Relaxed structures: Sc3Au on amorphous Al2O3

The learned potential PET-MAD made the oxide and the electrode by melting and quenching. DFT then relaxed the atoms toward forces of 0.1 eV/Å.

A periodic stack of oxide and electrode (Al58Au13O87Sc40), relaxed in r2SCAN:
198
Lattice="10.5 0 0 0 10.5 0 0 0 26.9771" pbc="T T T"
Al 0.748 0.201 0.019
Al 2.27 6.007 0.038
O 8.607 2.288 0.115
O 6.242 6.516 0.344
O 4.195 10.006 0.39
Al 1.353 2.785 0.53
O 0.645 6.502 0.455
O 8.64 8.168 0.462
Al 8.191 9.991 0.519
O 8.868 5.598 0.567
Al 4.519 1.135 0.741
O 3.146 2.295 0.688
Al 4.983 5.568 1.144
O 10.404 3.696 1.153
O 1.538 9.249 1.158
Al 7.215 7.606 1.313
O 0.647 1.266 1.515
O 3.367 6.135 1.528
O 6.74 9.246 1.536
Al 10.302 5.367 1.74
Al 9.033 2.216 1.891
O 8.343 0.527 1.982
O 5.595 1.279 2.133
O 7.626 3.327 2.444
O 5.63 4.955 2.623
Al 6.735 10.461 2.831
O 1.091 5.723 2.946
O 7.249 6.854 2.893
Al 1.633 9.208 2.909
Al 7.549 5.018 3.1
Al 2.705 6.26 3.144
Al 0.629 0.996 3.33
Al 6.265 2.489 3.251
O 9.281 5.343 3.289
O 2.321 0.221 3.506
O 9.917 2.299 3.479
O 0.019 9.736 3.569
O 2.509 7.901 3.744
O 5.928 9.27 4.075
O 7.016 1.185 4.22
O 4.982 3.14 4.303
Al 5.181 4.968 4.377
O 3.355 5.216 4.402
Al 0.039 5.855 4.402
Al 6.749 7.69 4.36
O 7.024 4.619 4.786
O 1.103 1.673 5.141
Al 10.313 2.843 5.121
O 5.505 6.614 5.127
O 0.309 7.403 5.145
O 8.209 8.126 5.224
Al 9.999 9.069 5.183
Al 2.289 0.419 5.304
O 0.661 4.442 5.357
O 4.021 0.776 5.646
Al 2.171 7.945 5.617
Al 5.101 9.844 5.577
Al 7.684 1.114 5.892
Al 4.716 2.404 5.865
Al 2.403 4.746 5.894
O 1.398 9.514 5.915
O 8.803 2.683 6.015
O 3.956 8.554 6.027
O 8.992 10.314 6.096
Al 7.488 3.872 6.33
O 6.356 2.48 6.564
O 3.44 3.451 6.582
O 2.341 6.403 6.587
O 6.527 10.278 6.56
Al 4.843 7.134 6.801
Al 7.797 8.98 6.78
O 6.425 7.782 7.445
O 7.655 5.007 7.654
O 8.835 8.126 7.968
Al 7.683 6.711 8.425
Sc 3.453 2.952 8.631
Sc 2.549 6.499 8.714
Sc 5.342 8.133 9.47
Sc 7.253 4.125 9.601
Sc 2.525 9.958 9.595
Sc 0.212 1.988 9.841
Sc 9.333 8.829 9.786
Sc 6.165 1.084 9.92
Au 1.826 4.294 10.16
Sc 9.906 5.383 10.652
Au 1.281 7.702 10.898
Sc 4.575 5.056 10.974
Au 8.353 2.106 11.28
Sc 7.115 6.783 11.306
Au 4.385 10.414 11.522
Sc 2.92 2.194 11.712
Sc 0.806 10.272 12.098
Sc 3.875 7.914 12.398
Sc 6.867 9.629 12.508
Sc 1.899 5.533 12.71
Sc 9.518 7.491 12.8
Sc 0.297 2.982 12.894
Sc 7.92 4.39 12.93
Sc 5.742 2.251 13.049
Au 4.901 5.042 13.628
Sc 8.637 1.196 13.984
Au 1.39 8.227 14.082
Sc 3.631 0.008 14.306
Au 0.882 0.691 14.648
Sc 6.563 6.97 14.725
Sc 3.142 3.274 14.885
Sc 10.071 5.567 15.04
Sc 3.151 6.606 15.45
Sc 9.191 8.697 15.653
Sc 6.46 0.343 15.893
Sc 7.017 3.63 15.88
Sc 10.414 2.779 16.138
Au 4.813 8.662 16.217
Sc 1.741 9.479 16.717
Au 9.055 0.577 16.988
Au 2.617 1.635 17.009
Au 0.795 6.968 17.02
Au 5.042 5.526 17.117
Sc 1.808 4.528 17.903
Sc 4.606 3.082 18.098
Sc 9.105 5.611 18.15
Sc 6.551 7.672 18.15
Sc 4.443 10.267 18.529
Sc 3.293 7.19 18.607
Sc 7.581 1.971 18.806
Sc 9.569 8.901 18.834
Sc 0.621 1.411 18.893
Al 6.687 4.623 19.123
O 8.417 3.967 19.348
O 6.134 0.563 19.378
Au 1.866 9.452 19.403
O 7.297 6.257 19.533
O 2.172 5.635 19.714
O 9.663 6.996 19.843
O 3.827 3.381 19.985
O 7.769 8.848 20.128
Al 0.669 6.345 20.495
Al 9.639 3.45 20.663
Al 5.003 7.923 20.777
Al 6.759 10.172 20.778
Al 3.489 4.899 20.86
Al 8.049 7.222 20.869
Al 5.343 3.023 20.955
O 0.059 4.911 21.412
O 3.768 6.711 21.364
O 5.134 9.594 21.5
O 5.212 4.59 21.796
O 1.157 7.431 21.811
O 6.37 7.211 21.876
O 7.407 0.641 21.994
O 8.682 3.195 22.102
O 2.597 4.228 22.239
O 4.572 1.977 22.337
O 8.895 7.203 22.467
Al 4.269 0.174 22.561
Al 5.542 5.942 22.827
Al 2.624 6.915 22.776
Al 0.942 4.541 22.904
O 2.582 0.628 23.029
Al 8.087 1.869 22.97
Al 2.762 2.554 23.033
Al 10.497 7.38 23.3
O 1.048 2.871 23.469
O 2.993 8.508 23.635
O 1.239 6.084 23.777
O 4.084 6.255 23.816
O 0.205 9.166 23.781
Al 7.892 7.36 23.927
Al 1.848 9.822 23.996
O 5.085 0.19 24.148
O 9.363 1.189 24.101
O 6.727 6.015 24.248
Al 5.167 1.957 24.321
O 6.886 2.254 24.277
O 7.821 9.137 24.253
O 3.671 2.879 24.555
Al 9.347 10.001 24.635
Al 10.454 2.46 24.764
Al 4.046 7.659 24.837
O 9.402 7.098 24.911
Al 6.308 9.754 25.034
O 9.83 3.997 25.185
O 5.561 8.243 25.261
O 1.918 9.976 25.745
Al 6.3 5.416 25.875
O 0.886 1.807 26.093
Al 7.106 2.165 26.119
O 7.111 0.27 26.236
O 7.216 4.02 26.203
O 5.26 2.101 26.311
Al 3.7 3.357 26.276
O 3.015 7.445 26.256
O 9.695 10.128 26.383
O 4.704 4.82 26.52
Al 9.624 6.965 26.635
Al 8.959 4.011 26.668
O 2.165 4.293 26.662
Al 2.842 9.089 26.969

A periodic stack of oxide and electrode (Al58Au13O87Sc40), relaxed in r2SCAN:
198
Lattice="10.5 0 0 0 10.5 0 0 0 26.8197" pbc="T T T"
O 6.93 2.622 0.068
O 6.622 7.631 0.241
O 2.219 1.766 0.335
Al 1.936 8.036 0.429
O 1.992 9.888 0.361
Al 8.066 1.338 0.561
O 4.843 3.777 0.729
O 3.851 8.069 0.668
Al 0.152 10.093 0.668
Al 6.667 4.308 0.891
O 0.078 3.269 1.012
Al 1.189 4.753 1.067
O 2.008 6.44 1.238
O 0.266 8.37 1.339
Al 2.349 0.67 1.826
O 10.158 5.472 1.82
O 6.161 5.695 1.994
Al 6.867 7.299 2.029
Al 3.865 3.423 2.149
O 8.424 1.115 2.207
Al 9.479 3.871 2.214
O 0.6 0.52 2.266
O 7.75 3.961 2.291
Al 10.162 7.121 2.4
Al 4.165 8.392 2.366
O 2.402 4.373 2.459
O 3.5 1.78 2.717
O 5.894 8.69 2.663
Al 2.411 6.081 2.898
O 8.451 7.368 2.872
O 3.092 9.651 2.972
Al 9.779 1.208 3.292
O 3.848 6.909 3.419
O 5.021 3.607 3.515
Al 6.561 4.578 3.592
O 0.983 6.826 3.636
O 9.939 3.039 3.714
Al 6.123 9.62 4.231
Al 4.405 1.956 4.325
O 5.93 0.873 4.355
O 6.494 6.275 4.445
O 9.508 0.485 4.827
Al 8.144 7.14 4.767
Al 3.143 9.613 4.81
O 7.468 3.448 4.886
Al 4.892 6.923 4.916
O 4.745 8.76 5.019
O 7.491 8.905 4.991
Al 9.18 3.867 5.112
O 9.057 5.62 5.095
O 3.253 0.827 5.229
Al 0.828 7.361 5.28
O 9.734 8.038 5.391
Al 6.698 2.019 5.566
O 2.096 8.502 5.667
Al 8.962 9.63 5.7
O 5.093 2.703 5.953
O 2.707 3.484 6.151
O 4.421 5.948 6.297
O 1.198 6.046 6.437
O 10.137 3.79 6.604
Al 2.772 1.571 6.826
Al 1.341 4.294 6.849
Al 4.303 4.109 6.899
O 7.146 1.274 7.049
Sc 9.507 5.977 7.255
O 9.041 9.878 7.449
Sc 2.456 7.481 7.62
Sc 5.734 6.576 8.043
Sc 0.547 10.431 8.179
Sc 5.702 2.105 8.386
Al 8.199 0.731 8.461
O 1.332 4.032 8.61
Sc 9.982 2.99 8.656
Sc 8.429 8.366 8.928
Sc 2.564 2.337 9.426
Au 0.492 7.913 9.438
Sc 7.758 4.931 9.747
Sc 4.226 9.69 9.708
Sc 4.797 4.478 10.031
Au 3.667 6.943 9.955
Sc 1.162 5.311 10.197
Au 6.924 10 10.542
Sc 10.277 10.312 11.054
Sc 8.011 1.967 11.173
Sc 6.069 7.353 11.421
Au 2.516 0.299 11.609
Sc 4.862 1.822 11.616
Sc 2.021 8.023 11.824
Au 9.495 4.293 11.889
Sc 9.351 7.146 11.877
Sc 1.047 2.564 12.108
Sc 3.562 5.102 12.762
Sc 6.856 4.456 12.929
Sc 8.005 9.774 13.353
Sc 4.292 9.693 13.522
Sc 0.699 5.236 13.936
Sc 0.963 10.146 13.937
Au 7.657 7.038 14.062
Sc 9.402 2.192 14.262
Sc 2.951 2.238 14.388
Au 2.474 7.417 14.408
Sc 6.23 1.704 14.555
Sc 5.195 6.877 15.129
Sc 9.991 7.814 15.466
Sc 8.234 4.955 15.834
Au 9.153 10.343 15.937
Au 5.592 3.891 15.953
Au 5.721 9.875 15.973
Au 0.293 3.829 16.242
Sc 2.973 4.755 16.283
Sc 3.043 9.136 16.537
Sc 0.947 1.228 16.661
Sc 4.252 1.663 17.104
Au 1.339 6.796 17.168
Sc 7.302 7.988 17.419
Sc 7.522 1.374 17.533
Au 4.482 6.937 17.668
Sc 6.505 4.427 18.442
Sc 10.031 5.135 18.542
Sc 0.019 8.337 18.904
Al 2.812 0.336 19.219
O 6.923 0.431 19.309
O 4.314 1.887 19.348
O 7.96 8.412 19.341
O 1.488 9.646 19.531
O 9.495 0.987 19.942
Al 8.714 2.644 19.943
O 10.174 3.719 20.027
O 5.088 4.411 19.98
Al 8.288 10.054 20.097
Al 5.488 0.807 20.226
O 1.721 1.56 20.232
Al 8.345 6.891 20.348
O 4.193 10.085 20.275
Al 3.902 3.228 20.399
O 4.97 7.227 20.488
Al 0.496 0.175 20.589
Al 1.099 3.109 20.784
O 2.442 4.274 20.839
O 9.893 9.172 20.809
O 7.256 5.433 21.014
Al 5.486 5.726 21.053
Al 4.329 8.609 21.212
O 5.931 1.496 21.773
O 8.262 2.743 21.766
O 7.959 10.253 21.848
O 7.984 7.61 22.035
O 3.904 2.941 22.196
Al 8.09 4.442 22.237
O 0.862 0.154 22.382
O 2.982 8.638 22.373
O 0.693 2.889 22.529
Al 3.177 4.513 22.492
Al 9.114 8.937 22.454
O 5.399 8.944 22.638
Al 7.593 1.267 22.678
O 4.698 5.443 22.663
O 9.51 5.056 23.098
Al 1.542 9.213 23.14
Al 4.98 1.991 23.267
Al 6.822 8.157 23.274
O 0.08 8.273 23.367
Al 0.336 1.426 23.471
Al 0.422 4.223 23.636
O 2.024 5.035 23.729
Al 4.012 9.471 23.731
O 9.165 0.994 23.849
O 7.197 4.472 23.776
O 3.938 0.729 23.884
O 6.485 1.248 24.144
O 8.101 9.044 24.147
Al 5.547 5.162 24.263
O 6.425 6.87 24.487
O 2.405 9.547 24.649
O 4.927 3.444 24.654
O 1.331 1.584 24.89
Al 8.668 4.738 24.857
O 10.077 3.63 25.104
Al 10.429 7.749 25.055
O 5.09 9.088 25.177
Al 8.844 10.359 25.228
O 9.203 6.518 25.323
Al 5.898 0.157 25.44
Al 2.495 5.667 25.394
O 4.234 6.117 25.423
Al 2.72 0.63 25.671
O 1.509 7.165 25.661
Al 7.572 6.822 25.853
O 10.062 9.239 25.902
Al 5.216 2.668 26.234
Al 4.976 7.623 26.172
O 7.415 0.02 26.341
O 4.596 1.022 26.305
Al 0.708 2.538 26.337
O 1.825 4.35 26.306
O 7.443 5.094 26.282
O 9.735 1.043 26.626

A periodic stack of oxide and electrode (Al58Au13O87Sc40), relaxed in r2SCAN:
198
Lattice="10.5 0 0 0 10.5 0 0 0 27.2293" pbc="T T T"
O 8.569 8.453 0.168
O 8.465 1.79 0.317
O 0.642 10.484 0.299
O 6.128 0.278 0.395
Al 6.783 9.08 0.519
O 5.849 7.526 0.588
Al 6.875 6.072 0.847
Al 10.014 1.169 0.911
Al 9.762 7.352 0.953
Al 1.973 9.27 1.189
Al 4.104 6.656 1.269
Al 2.556 1.863 1.48
O 5.464 5.267 1.554
Al 7.339 1.034 1.718
O 0.811 7.915 1.704
O 0.777 2.178 1.837
O 8.303 6.574 1.845
O 3.52 8.322 1.962
O 3.56 3.159 2.126
O 6.447 2.467 2.225
O 7.142 9.711 2.224
O 2.5 0.275 2.281
O 2.892 5.762 2.313
O 9.122 0.856 2.443
Al 5.282 3.703 2.431
Al 1.551 6.632 3.113
Al 10.38 1.565 3.377
O 10.335 6.25 3.441
Al 2.97 4.177 3.489
Al 8.613 6.544 3.56
Al 3.778 8.679 3.725
Al 7.02 9.364 3.929
Al 2.438 0.687 4.099
O 4.712 4.417 4.054
O 10.098 2.945 4.348
O 1.615 4.916 4.256
O 2.296 7.746 4.308
O 5.484 8.514 4.301
O 8.113 7.983 4.403
O 0.691 0.44 4.497
O 2.826 2.405 4.467
Al 10.374 4.738 4.494
O 8.438 5.122 4.557
O 3.574 10.104 4.688
O 7.226 0.297 4.882
Al 4.926 5.21 5.643
O 10.362 8.32 5.754
Al 3.681 2.551 6.023
O 4.466 6.818 5.976
Al 1.601 7.871 5.951
Al 6.86 1.422 6.126
Al 9.86 2.683 6.088
Al 5.349 8.291 6.115
Al 8.663 7.961 6.152
Al 0.17 10.171 6.21
O 5.371 2.285 6.331
O 10.122 4.434 6.32
Al 8.138 4.744 6.291
O 8.123 2.755 6.409
O 6.409 4.922 6.568
O 3.73 4.265 6.653
O 1.763 9.485 6.697
O 7.014 8.438 6.767
O 0.011 1.365 6.99
O 1.745 6.493 7.025
O 2.837 1.472 7.094
O 8.659 6.378 7.08
O 4.497 9.2 7.386
Al 3.073 10.261 7.601
O 7.004 0.648 7.751
Sc 0.05 5.791 7.936
Al 2.995 5.511 7.989
Sc 5.535 3.76 8.091
Al 7.758 9.533 8.065
Sc 1.507 2.136 8.548
Sc 8.542 1.867 8.737
Sc 7.521 6.285 9.01
Sc 4.53 8.222 9.274
Sc 5.744 0.724 9.569
Au 9.306 4.132 9.87
Sc 10.157 9.55 9.895
Au 2.8 10.35 10.031
Au 7.194 8.816 10.373
Sc 4.475 5.405 10.48
Sc 1.416 4.866 10.638
Au 9.815 6.944 10.723
Sc 6.837 3.442 11.003
Sc 0.144 1.95 11.249
Sc 3.401 2.297 11.229
Sc 2.025 7.929 11.278
Sc 7.879 0.522 11.885
Sc 7.091 6.894 12.348
Sc 4.807 9.498 12.4
Au 1.561 10.374 12.52
Sc 9.322 4.343 12.81
Au 5.495 1.68 12.851
Sc 3.729 6.229 13.19
Sc 9.918 8.772 13.258
Au 0.81 6.376 13.371
Sc 1.747 3.707 13.519
Au 7.3 9.138 14.098
Sc 10.433 1.353 14.257
Sc 3.101 1.121 14.371
Au 7.1 4.907 14.382
Sc 7.468 1.926 14.786
Sc 4.711 3.721 14.766
Sc 2.491 8.755 14.868
Sc 9.166 6.503 15.492
Sc 5.704 7.047 15.575
Au 9.792 3.825 15.748
Sc 5.323 10.256 15.746
Sc 1.906 5.896 15.869
Au 0.844 0.031 16.425
Sc 8.507 9.595 16.544
Sc 1.906 2.837 16.644
Au 4.647 2.361 17.04
Sc 7.196 4.025 17.112
Au 3.703 7.866 17.467
Sc 9.607 1.699 17.683
Sc 0.834 8.231 17.841
Sc 3.168 0.041 17.972
Sc 0.024 5.15 18.201
Sc 6.603 1.043 18.294
Sc 3.781 5.138 18.267
O 7.963 2.631 18.578
Sc 6.27 7.894 18.647
Al 8.847 10.047 19.601
O 2.611 0.459 19.84
Al 2.953 7.704 19.929
O 1.152 8.047 19.918
O 9.767 5.948 19.989
O 7.043 6.499 20.003
O 3.22 5.947 20.139
Al 0.828 0.785 20.193
Al 8.391 2.472 20.321
O 6.228 8.988 20.524
O 5.116 1.365 20.64
O 7.674 0.827 20.671
O 7.053 3.78 20.681
Al 8.229 5.233 20.748
O 1.491 2.424 20.793
Al 10.224 7.458 20.792
O 8.866 8.622 20.836
Al 3.231 1.778 20.872
O 3.91 3.517 20.944
Al 5.593 3.02 21.169
O 9.396 3.688 21.17
Al 6.152 0.061 21.28
Al 7.308 7.722 21.275
Al 3.154 4.974 21.554
Al 0.507 3.444 21.781
O 3.197 8.106 21.866
O 0.941 10.461 21.867
O 1.506 4.898 22.239
O 8.265 6.29 22.206
O 0.511 7.527 22.435
Al 1.648 8.934 22.477
O 3.167 1.346 22.666
O 6.252 7.63 22.83
O 5.654 2.848 22.924
O 4.189 5.559 22.904
Al 4.475 7.36 22.919
O 5.702 0.006 22.983
Al 1.534 0.928 23.344
O 0.479 2.517 23.294
Al 0.884 6.134 23.422
Al 4.658 1.51 23.634
Al 7.339 6.436 23.701
Al 5.102 4.224 23.947
O 1.876 9.702 24.05
O 10.308 5.127 24.336
O 6.43 5.181 24.393
O 4.364 8.191 24.522
Al 5.585 9.58 24.527
O 3.895 3.088 24.628
Al 0.166 3.397 24.795
O 1.897 6.685 24.788
O 8.45 6.931 24.999
O 4.748 0.54 25.159
O 1.47 1.37 25.209
O 9.995 9.504 25.208
Al 3.051 7.799 25.64
Al 8.602 8.633 25.616
O 6.921 9.182 25.559
O 9.172 3.514 25.668
Al 1.056 10.074 25.738
Al 2.678 2.565 25.752
Al 9.119 5.417 25.793
O 1.553 3.942 25.949
O 6.144 2.756 26.26
Al 1.594 5.709 26.323
O 2.362 9.064 26.622
Al 5.194 1.384 26.662
Al 7.749 3.176 26.669
O 10.426 6.144 26.934
O 3.152 6.472 26.911
O 7.778 4.998 27.004
O 3.436 1.812 27.151

A periodic stack of oxide and electrode (Al58Au13O87Sc40), relaxed in r2SCAN:
198
Lattice="10.5 0 0 0 10.5 0 0 0 26.567" pbc="T T T"
O 7.939 3.295 0.031
O 8.091 0.668 0.258
O 5.204 3.419 0.336
Al 4.956 5.294 0.324
Al 7.756 7.108 0.47
O 3.29 5.515 0.999
O 0.606 6.722 1.044
Al 2.13 7.775 1.037
O 3.737 8.711 1.125
O 1.271 4.018 1.167
Al 0.612 2.425 1.282
Al 6.676 3.368 1.273
Al 2.896 10.427 1.283
O 4.474 0.973 1.372
O 6.67 8.281 1.61
O 1.416 9.384 1.644
O 6.322 5.049 1.844
O 2.015 1.495 1.857
Al 8.357 0.997 1.956
O 8.713 7.06 2.084
Al 5.041 8.376 2.243
O 6.836 1.931 2.303
Al 2.078 5.113 2.347
O 9.737 2.031 2.435
O 9.016 9.943 2.544
Al 10.365 6.69 2.657
O 2.307 6.977 2.805
Al 7.986 8.513 2.794
Al 0.309 9.638 2.98
Al 5.332 1.042 3.054
O 3.11 3.867 3.195
O 4.972 9.762 3.301
O 4.863 6.973 3.44
Al 2.396 2.179 3.459
O 0.518 5.279 3.458
Al 6.16 5.703 3.491
O 10.438 8.099 3.845
O 0.99 0.399 3.93
O 3.97 1.672 4.119
Al 10.322 1.666 4.187
Al 3.197 7.035 4.314
O 7.148 8.592 4.3
O 1.039 2.932 4.387
O 5.648 4.365 4.546
O 6.446 0.802 4.58
O 7.489 6.012 4.66
Al 3.925 4.128 4.765
Al 5.781 9.638 4.918
Al 0.998 4.778 5.136
O 2.817 5.481 5.136
O 9.128 0.935 5.236
Al 0.022 7.931 5.676
O 2.891 8.085 5.676
Al 7.312 7.528 5.755
Al 7.373 1.474 5.942
Al 6.97 4.704 5.893
Al 4.074 1.48 5.966
O 8.007 3.189 6.05
O 0.417 6.277 6.041
O 4.385 10.18 5.99
O 3.73 3.245 6.241
O 8.891 8.247 6.319
O 0.692 9.426 6.421
O 2.392 1.071 6.58
Al 2.603 9.709 6.624
O 0.549 3.824 6.676
Al 9.697 10.493 6.742
O 5.638 1.717 6.953
O 7.857 0.332 7.322
Al 9.38 3.255 7.362
O 10.227 1.587 7.525
Al 1.473 2.316 7.542
Sc 3.494 7.04 7.492
Au 6.169 6.25 7.7
Sc 5.773 10.13 7.718
Sc 4.797 3.509 7.991
Sc 0.364 5.595 8.036
Sc 8.274 8.283 8.335
Sc 8.748 0.853 9.213
Sc 0.846 8.85 9.191
Au 3.482 9.271 9.177
Sc 7.642 4.628 9.276
Au 2.423 3.659 9.5
Sc 5.618 7.402 10.258
Sc 5 0.946 10.53
Sc 10.33 3.698 10.518
Sc 2.265 6.281 10.549
Sc 1.905 1.272 10.741
Au 7.093 9.698 10.717
Sc 9.42 6.74 10.78
Sc 4.522 3.996 11.315
Sc 7.656 2.492 11.743
Au 6.941 5.316 11.82
Sc 9.606 9.783 11.85
Sc 3.366 9.199 11.982
Sc 1.765 4.305 13.058
Sc 0.854 7.349 13.205
Sc 7.348 7.648 13.325
Sc 6.389 0.137 13.365
Sc 0.002 1.867 13.368
Sc 4.162 6.402 13.426
Sc 9.082 4.914 13.465
Sc 3.609 1.561 13.684
Sc 6.12 3.813 14.239
Au 9.065 9.74 14.468
Au 4.243 9.056 14.643
Sc 1.497 9.801 14.875
Sc 8.356 1.692 15.569
Au 1.602 2.08 15.557
Au 1.91 6.351 15.586
Au 7.357 5.896 15.755
Sc 3.496 3.945 15.883
Sc 9.623 7.434 15.884
Sc 0.086 4.262 16.048
Au 5.735 1.7 16.097
Sc 6.643 9.255 16.159
Sc 4.771 6.741 16.405
Sc 3.477 0.605 17.313
Sc 0.173 0.793 17.454
Sc 6.822 3.897 17.564
Sc 1.981 8.289 17.612
Au 9.114 9.173 17.872
Au 4.905 8.762 18.168
Sc 7.234 0.554 18.592
Sc 7.271 7.261 18.823
O 9.094 6.354 19.267
O 3.108 0.872 19.39
O 0.298 1.04 19.485
O 7.474 4.197 19.535
Al 10.279 7.644 19.71
Al 1.63 10.377 19.724
O 1.581 8.511 19.757
O 7.83 1.763 20.228
Al 8.921 4.928 20.209
Al 9.604 1.949 20.341
O 5.021 3.017 20.316
O 10.2 3.657 20.314
O 1.039 6.207 20.493
Al 3.583 2.036 20.557
Al 6.715 3.156 20.832
O 2.665 3.558 20.871
O 6.71 7.461 20.921
Al 1.165 4.48 20.972
Al 2.45 7.383 20.973
O 3.817 6.119 21.106
Al 4.337 4.431 21.294
O 3.915 8.607 21.272
O 9.678 7.935 21.434
O 1.736 0.077 21.581
O 6.146 4.828 21.645
Al 5.078 7.307 21.63
O 8.86 5.415 21.911
Al 7.999 8.309 21.909
O 4.103 1.116 22.065
O 9.654 1.325 22.053
O 7.481 9.901 22.16
Al 3.339 9.994 22.161
O 6.692 2.224 22.488
Al 0.103 6.687 22.506
O 1.695 7.684 22.548
Al 7.964 0.955 22.633
O 0.778 4.894 22.647
Al 7.325 5.694 22.66
Al 0.647 0.773 22.812
O 4.365 3.755 23.031
Al 5.059 2.125 23.205
O 5.237 6.808 23.41
O 7.647 7.324 23.367
O 1.196 2.219 23.744
O 3.287 9.426 23.803
Al 0.494 3.86 24.023
Al 5.044 5.1 23.996
O 6.868 4.819 24.214
O 10.454 7.299 24.192
Al 1.502 8.483 24.186
O 0.862 10.264 24.251
O 8.193 0.814 24.424
O 9.342 3.434 24.551
Al 6.492 7.657 24.721
O 4.876 1.375 24.826
O 5.858 9.382 25.048
Al 4.272 10.148 25.012
Al 1.555 1.271 25.286
O 1.06 4.971 25.293
Al 8.22 4.562 25.356
O 4.011 5.068 25.354
Al 7.526 10.055 25.556
Al 8.884 1.958 25.667
Al 0.247 6.548 25.796
O 1.81 7.774 25.797
O 7.956 8.392 25.801
O 2.664 2.707 25.91
O 2.914 0.253 26.063
O 8.929 5.957 26.129
O 6.172 6.519 26.19
O 0.094 1.715 26.298
Al 2.453 4.463 26.259
Al 4.205 2.02 26.455
